Relaxed structures: I4/mmm NbPd3(112) on P63/mmc Mg(0001)

2 cells of NbPd3(112) on 6 of Mg(0001), with [1-10] along [1-100]; the film is strained by −1.2% and −2.9% in the plane and +1.7% along its normal. The learned potential PET-MAD placed the film on the substrate, for up to three pairs of terminations. DFT then relaxed up to 6 Å on each side of the interface, with the rest of the substrate held and the rest of the film rigid, and the same atoms of each slab alone.

The interface (30 Mg, 12 Nb and 36 Pd atoms), relaxed in r2SCAN+rVV10:
78
Lattice="0 5.4417 0 -9.4253 0 0 0 0 38.4" pbc="T T F"
Mg -7.854 0.907 7.054
Mg -4.713 0.907 7.054
Mg -1.571 0.907 7.054
Mg -6.283 3.628 7.054
Mg -3.142 3.628 7.054
Mg 0 3.628 7.054
Mg -9.424 1.813 9.67
Mg -6.282 1.813 9.67
Mg -3.14 1.813 9.67
Mg -7.853 4.534 9.67
Mg -4.711 4.534 9.67
Mg -1.57 4.534 9.67
Mg -7.854 0.907 12.267
Mg -4.713 0.907 12.267
Mg -1.571 0.907 12.267
Mg -6.284 3.628 12.267
Mg -3.142 3.628 12.267
Mg 0 3.628 12.267
Mg -9.407 1.806 14.835
Mg -6.298 1.805 14.836
Mg -3.148 1.835 14.84
Mg -7.86 4.531 14.818
Mg -1.575 4.531 14.849
Mg -4.704 4.541 14.86
Mg -1.601 0.93 17.395
Mg -4.697 0.957 17.407
Mg -9.412 3.583 17.403
Mg -6.309 3.604 17.398
Mg -7.847 0.83 17.452
Mg -3.138 3.695 17.476
Pd -0.849 2.312 19.646
Pd -3.19 0.888 19.661
Pd -5.561 2.265 19.651
Pd -7.905 3.706 19.652
Pd -7.925 0.955 19.947
Pd -3.212 3.642 19.964
Nb -5.537 5.021 19.975
Nb -0.831 5.003 19.977
Pd -1.679 0.955 22.105
Nb -8.766 2.319 22.067
Nb -4.054 2.273 22.071
Pd -6.392 3.639 22.104
Pd -6.381 0.94 22.171
Pd -1.666 3.653 22.175
Pd -8.725 5.004 22.154
Pd -4.014 5.033 22.163
Pd -4.864 0.934 24.446
Pd -0.147 0.938 24.418
Pd -7.227 2.301 24.434
Pd -2.514 2.29 24.437
Pd -4.861 3.655 24.419
Pd -0.149 3.659 24.445
Nb -7.211 5.013 24.472
Nb -2.498 5.022 24.473
Pd -8.046 0.939 26.729
Pd -3.333 0.939 26.729
Nb -5.689 2.297 26.728
Nb -0.976 2.297 26.728
Pd -8.046 3.653 26.73
Pd -3.333 3.653 26.73
Pd -5.691 5.017 26.728
Pd -0.978 5.017 26.728
Pd -6.513 0.929 29.007
Pd -1.801 0.929 29.007
Pd -8.886 2.296 29.026
Pd -4.174 2.296 29.026
Pd -6.514 3.661 29.006
Pd -1.801 3.661 29.006
Nb -8.852 5.015 29.115
Nb -4.139 5.015 29.115
Nb -7.362 2.297 31.15
Nb -2.649 2.297 31.15
Pd -4.96 0.935 31.323
Pd -0.248 0.935 31.323
Pd -4.961 3.659 31.32
Pd -0.249 3.659 31.32
Pd -7.338 5.015 31.397
Pd -2.625 5.015 31.397

The strained slab of I4/mmm NbPd3(112) alone (12 Nb and 36 Pd atoms), relaxed in r2SCAN+rVV10:
48
Lattice="0 5.4417 0 -9.4253 0 0 0 0 25.6" pbc="T T F"
Pd -7.978 0.947 7.048
Pd -3.265 0.947 7.048
Pd -5.592 2.294 6.979
Pd -0.879 2.294 6.979
Pd -7.978 3.641 7.048
Pd -3.265 3.641 7.048
Nb -5.604 5.015 7.229
Nb -0.892 5.015 7.229
Nb -8.791 2.294 9.233
Nb -4.078 2.294 9.233
Pd -6.413 0.943 9.38
Pd -1.7 0.943 9.38
Pd -6.413 3.646 9.38
Pd -1.7 3.646 9.38
Pd -8.762 5.015 9.352
Pd -4.049 5.015 9.352
Pd -4.886 0.936 11.644
Pd -0.173 0.936 11.644
Pd -4.886 3.653 11.644
Pd -0.173 3.653 11.644
Pd -7.253 2.294 11.663
Pd -2.54 2.294 11.663
Nb -7.243 5.015 11.681
Nb -2.53 5.015 11.681
Pd -8.089 0.937 13.943
Pd -3.376 0.937 13.943
Nb -5.732 2.295 13.941
Nb -1.02 2.295 13.941
Pd -8.089 3.651 13.943
Pd -3.377 3.651 13.943
Pd -5.734 5.015 13.941
Pd -1.022 5.015 13.941
Pd -6.557 0.927 16.221
Pd -1.844 0.927 16.221
Pd -8.93 2.293 16.239
Pd -4.217 2.293 16.239
Pd -6.557 3.659 16.219
Pd -1.844 3.659 16.219
Nb -8.895 5.013 16.328
Nb -4.183 5.013 16.328
Nb -7.405 2.295 18.363
Nb -2.693 2.295 18.363
Pd -5.004 0.933 18.536
Pd -0.291 0.933 18.536
Pd -5.005 3.657 18.533
Pd -0.292 3.657 18.533
Pd -7.381 5.013 18.61
Pd -2.669 5.013 18.61
